Relaxed structures from a DFT study of HBr adsorbed on Si-terminated tetragonal MoSi2(112)

They can include metastable forms and reference structures, such as a clean host or a free molecule. Learned potentials proposed many of the starting structures, and made any amorphous part.

A slab (BrHMo24Si60), relaxed in rev-vdW-DF2 with the first 48 atoms held:
86
Lattice="12.8556 0 0 -3.222 9.6417 0 0 0 25" pbc="T T F"
Si 3.178 3.18 6
Si 9.606 3.18 6
Si -0.039 6.394 6
Si 6.389 6.394 6
Si 3.172 9.608 6
Si 9.6 9.608 6
Si 5.609 2.397 6.673
Si 12.036 2.397 6.673
Si 2.392 5.611 6.673
Si 8.82 5.611 6.673
Si -0.825 8.825 6.673
Si 5.603 8.825 6.673
Mo 1.581 1.583 7.321
Mo 8.009 1.583 7.321
Mo 4.793 4.797 7.321
Mo 11.22 4.797 7.321
Mo 1.576 8.011 7.321
Mo 8.004 8.011 7.321
Si 3.982 0.769 7.968
Si 10.41 0.769 7.968
Si 0.765 3.983 7.968
Si 7.193 3.983 7.968
Si 3.977 7.197 7.968
Si 10.404 7.197 7.968
Si 3.196 3.199 8.641
Si 9.624 3.199 8.641
Si -0.02 6.413 8.641
Si 6.407 6.413 8.641
Si 3.191 9.627 8.641
Si 9.619 9.627 8.641
Mo 5.597 2.385 9.289
Mo 12.024 2.385 9.289
Mo 2.38 5.599 9.289
Mo 8.808 5.599 9.289
Mo -0.836 8.813 9.289
Mo 5.591 8.813 9.289
Si 1.57 1.571 9.937
Si 7.997 1.571 9.937
Si 4.781 4.785 9.937
Si 11.209 4.785 9.937
Si 1.564 7.999 9.937
Si 7.992 7.999 9.937
Si 4 0.787 10.609
Si 10.428 0.787 10.609
Si 0.784 4.001 10.609
Si 7.212 4.001 10.609
Si 3.995 7.215 10.609
Si 10.423 7.215 10.609
Mo 3.189 3.189 11.262
Mo 9.616 3.19 11.261
Mo -0.028 6.404 11.263
Mo 6.4 6.402 11.26
Mo 3.183 9.617 11.262
Mo 9.612 9.616 11.261
Si 5.609 2.404 11.85
Si 5.603 8.832 11.849
Si 12.037 2.404 11.851
Si 2.392 5.618 11.85
Si 8.818 5.619 11.852
Si -0.824 8.83 11.851
Si 1.593 1.571 12.727
Si 8.019 1.569 12.73
Si 4.803 4.785 12.731
Si 11.232 4.784 12.728
Si 1.586 7.999 12.733
Si 8.015 7.997 12.729
Mo 4.024 0.808 13.167
Mo 10.454 0.809 13.163
Mo 0.808 4.021 13.168
Mo 7.237 4.022 13.168
Mo -2.409 7.236 13.166
Mo 4.02 7.236 13.167
Si 9.652 3.142 13.858
Si 3.221 3.151 13.861
Si 0.005 6.367 13.861
Si 6.435 6.36 13.859
Si 3.217 9.577 13.862
Si 9.643 9.579 13.859
Si -0.597 2.294 14.329
Si 5.821 2.302 14.325
Si 2.604 5.519 14.326
Si 9.053 5.489 14.327
Si -0.62 8.738 14.329
Si 5.835 8.719 14.324
H 9.111 7.3 16.071
Br 8.674 8.116 17.208

A slab (BrHMo24Si60), relaxed in rev-vdW-DF2 with the first 48 atoms held:
86
Lattice="12.8556 0 0 -3.222 9.6417 0 0 0 25" pbc="T T F"
Si 3.178 3.18 6
Si 9.606 3.18 6
Si -0.039 6.394 6
Si 6.389 6.394 6
Si 3.172 9.608 6
Si 9.6 9.608 6
Si 5.609 2.397 6.673
Si 12.036 2.397 6.673
Si 2.392 5.611 6.673
Si 8.82 5.611 6.673
Si -0.825 8.825 6.673
Si 5.603 8.825 6.673
Mo 1.581 1.583 7.321
Mo 8.009 1.583 7.321
Mo 4.793 4.797 7.321
Mo 11.22 4.797 7.321
Mo 1.576 8.011 7.321
Mo 8.004 8.011 7.321
Si 3.982 0.769 7.968
Si 10.41 0.769 7.968
Si 0.765 3.983 7.968
Si 7.193 3.983 7.968
Si 3.977 7.197 7.968
Si 10.404 7.197 7.968
Si 3.196 3.199 8.641
Si 9.624 3.199 8.641
Si -0.02 6.413 8.641
Si 6.407 6.413 8.641
Si 3.191 9.627 8.641
Si 9.619 9.627 8.641
Mo 5.597 2.385 9.289
Mo 12.024 2.385 9.289
Mo 2.38 5.599 9.289
Mo 8.808 5.599 9.289
Mo -0.836 8.813 9.289
Mo 5.591 8.813 9.289
Si 1.57 1.571 9.937
Si 7.997 1.571 9.937
Si 4.781 4.785 9.937
Si 11.209 4.785 9.937
Si 1.564 7.999 9.937
Si 7.992 7.999 9.937
Si 4 0.787 10.609
Si 10.428 0.787 10.609
Si 0.784 4.001 10.609
Si 7.212 4.001 10.609
Si 3.995 7.215 10.609
Si 10.423 7.215 10.609
Mo 3.188 3.189 11.262
Mo 9.617 3.189 11.267
Mo -0.029 6.402 11.263
Mo 6.4 6.403 11.264
Mo 3.182 9.616 11.261
Mo 9.611 9.616 11.264
Si 8.815 5.621 11.843
Si -0.825 8.833 11.848
Si 5.606 2.404 11.85
Si 12.037 2.402 11.851
Si 2.392 5.618 11.85
Si 5.603 8.831 11.851
Si 1.593 1.57 12.732
Si 8.018 1.567 12.723
Si 4.802 4.783 12.728
Si 11.238 4.784 12.718
Si 1.588 7.998 12.731
Si 8.015 7.998 12.732
Mo 4.025 0.809 13.17
Mo 10.453 0.808 13.169
Mo 0.807 4.023 13.168
Mo 7.233 4.019 13.162
Mo -2.406 7.238 13.168
Mo 4.02 7.236 13.167
Si 3.222 3.15 13.861
Si 9.644 3.14 13.866
Si 0.006 6.362 13.862
Si 6.435 6.356 13.864
Si 3.221 9.575 13.86
Si 9.644 9.575 13.864
Si -0.597 2.297 14.326
Si 5.838 2.287 14.324
Si 2.613 5.513 14.327
Si 9.071 5.492 14.307
Si -0.603 8.725 14.322
Si 5.833 8.716 14.327
H 7.101 3.746 16.128
Br 7.694 4.275 17.364

A slab (BrHMo24Si60), relaxed in rev-vdW-DF2 with the first 48 atoms held:
86
Lattice="12.8556 0 0 -3.222 9.6417 0 0 0 25" pbc="T T F"
Si 3.178 3.18 6
Si 9.606 3.18 6
Si -0.039 6.394 6
Si 6.389 6.394 6
Si 3.172 9.608 6
Si 9.6 9.608 6
Si 5.609 2.397 6.673
Si 12.036 2.397 6.673
Si 2.392 5.611 6.673
Si 8.82 5.611 6.673
Si -0.825 8.825 6.673
Si 5.603 8.825 6.673
Mo 1.581 1.583 7.321
Mo 8.009 1.583 7.321
Mo 4.793 4.797 7.321
Mo 11.22 4.797 7.321
Mo 1.576 8.011 7.321
Mo 8.004 8.011 7.321
Si 3.982 0.769 7.968
Si 10.41 0.769 7.968
Si 0.765 3.983 7.968
Si 7.193 3.983 7.968
Si 3.977 7.197 7.968
Si 10.404 7.197 7.968
Si 3.196 3.199 8.641
Si 9.624 3.199 8.641
Si -0.02 6.413 8.641
Si 6.407 6.413 8.641
Si 3.191 9.627 8.641
Si 9.619 9.627 8.641
Mo 5.597 2.385 9.289
Mo 12.024 2.385 9.289
Mo 2.38 5.599 9.289
Mo 8.808 5.599 9.289
Mo -0.836 8.813 9.289
Mo 5.591 8.813 9.289
Si 1.57 1.571 9.937
Si 7.997 1.571 9.937
Si 4.781 4.785 9.937
Si 11.209 4.785 9.937
Si 1.564 7.999 9.937
Si 7.992 7.999 9.937
Si 4 0.787 10.609
Si 10.428 0.787 10.609
Si 0.784 4.001 10.609
Si 7.212 4.001 10.609
Si 3.995 7.215 10.609
Si 10.423 7.215 10.609
Mo 3.188 3.188 11.26
Mo 9.617 3.19 11.263
Mo -0.028 6.403 11.262
Mo 6.4 6.403 11.261
Mo 3.183 9.618 11.261
Mo 9.611 9.617 11.262
Si 2.392 5.618 11.849
Si -0.824 8.831 11.85
Si 5.607 2.405 11.852
Si 12.037 2.405 11.85
Si 8.82 5.616 11.851
Si 5.603 8.832 11.851
Si 1.592 1.571 12.731
Si 8.02 1.57 12.728
Si 4.804 4.783 12.729
Si 11.231 4.786 12.733
Si 1.586 7.997 12.73
Si 8.016 7.999 12.727
Mo 4.026 0.808 13.168
Mo 10.452 0.808 13.168
Mo 0.809 4.022 13.167
Mo 7.235 4.022 13.166
Mo -2.409 7.236 13.167
Mo 4.021 7.237 13.164
Si 3.225 3.146 13.858
Si 9.65 3.153 13.861
Si 0.006 6.363 13.862
Si 6.433 6.365 13.859
Si 3.219 9.571 13.857
Si 9.644 9.579 13.861
Si -0.606 2.304 14.325
Si 5.84 2.277 14.327
Si 2.625 5.505 14.324
Si 9.024 5.524 14.329
Si -0.612 8.73 14.325
Si 5.824 8.722 14.329
H 5.922 4.081 16.063
Br 5.504 4.907 17.202

A slab (BrHMo24Si60), relaxed in rev-vdW-DF2 with the first 48 atoms held:
86
Lattice="12.8556 0 0 -3.222 9.6417 0 0 0 25" pbc="T T F"
Si 3.178 3.18 6
Si 9.606 3.18 6
Si -0.039 6.394 6
Si 6.389 6.394 6
Si 3.172 9.608 6
Si 9.6 9.608 6
Si 5.609 2.397 6.673
Si 12.036 2.397 6.673
Si 2.392 5.611 6.673
Si 8.82 5.611 6.673
Si -0.825 8.825 6.673
Si 5.603 8.825 6.673
Mo 1.581 1.583 7.321
Mo 8.009 1.583 7.321
Mo 4.793 4.797 7.321
Mo 11.22 4.797 7.321
Mo 1.576 8.011 7.321
Mo 8.004 8.011 7.321
Si 3.982 0.769 7.968
Si 10.41 0.769 7.968
Si 0.765 3.983 7.968
Si 7.193 3.983 7.968
Si 3.977 7.197 7.968
Si 10.404 7.197 7.968
Si 3.196 3.199 8.641
Si 9.624 3.199 8.641
Si -0.02 6.413 8.641
Si 6.407 6.413 8.641
Si 3.191 9.627 8.641
Si 9.619 9.627 8.641
Mo 5.597 2.385 9.289
Mo 12.024 2.385 9.289
Mo 2.38 5.599 9.289
Mo 8.808 5.599 9.289
Mo -0.836 8.813 9.289
Mo 5.591 8.813 9.289
Si 1.57 1.571 9.937
Si 7.997 1.571 9.937
Si 4.781 4.785 9.937
Si 11.209 4.785 9.937
Si 1.564 7.999 9.937
Si 7.992 7.999 9.937
Si 4 0.787 10.609
Si 10.428 0.787 10.609
Si 0.784 4.001 10.609
Si 7.212 4.001 10.609
Si 3.995 7.215 10.609
Si 10.423 7.215 10.609
Mo 3.189 3.19 11.263
Mo 9.616 3.188 11.26
Mo -0.027 6.403 11.261
Mo 6.4 6.403 11.262
Mo 3.183 9.617 11.262
Mo 9.611 9.618 11.261
Si 8.819 5.618 11.849
Si 5.603 8.831 11.85
Si 5.609 2.405 11.85
Si 12.035 2.405 11.852
Si 2.392 5.616 11.851
Si -0.824 8.832 11.851
Si 1.592 1.57 12.729
Si 8.02 1.571 12.731
Si 4.803 4.786 12.733
Si 11.232 4.783 12.73
Si 1.588 7.999 12.727
Si 8.014 7.997 12.731
Mo 4.024 0.807 13.168
Mo 10.453 0.808 13.168
Mo 0.807 4.022 13.166
Mo 7.237 4.022 13.167
Mo -2.407 7.237 13.163
Mo 4.019 7.236 13.167
Si 9.652 3.147 13.858
Si 3.222 3.153 13.861
Si 0.005 6.365 13.859
Si 6.434 6.363 13.862
Si 3.216 9.578 13.861
Si 9.647 9.571 13.857
Si -0.589 2.278 14.328
Si 5.823 2.304 14.325
Si 2.597 5.524 14.329
Si 9.053 5.506 14.324
Si -0.604 8.722 14.329
Si 5.816 8.729 14.325
H -0.52 4.078 16.066
Br -0.95 4.903 17.202
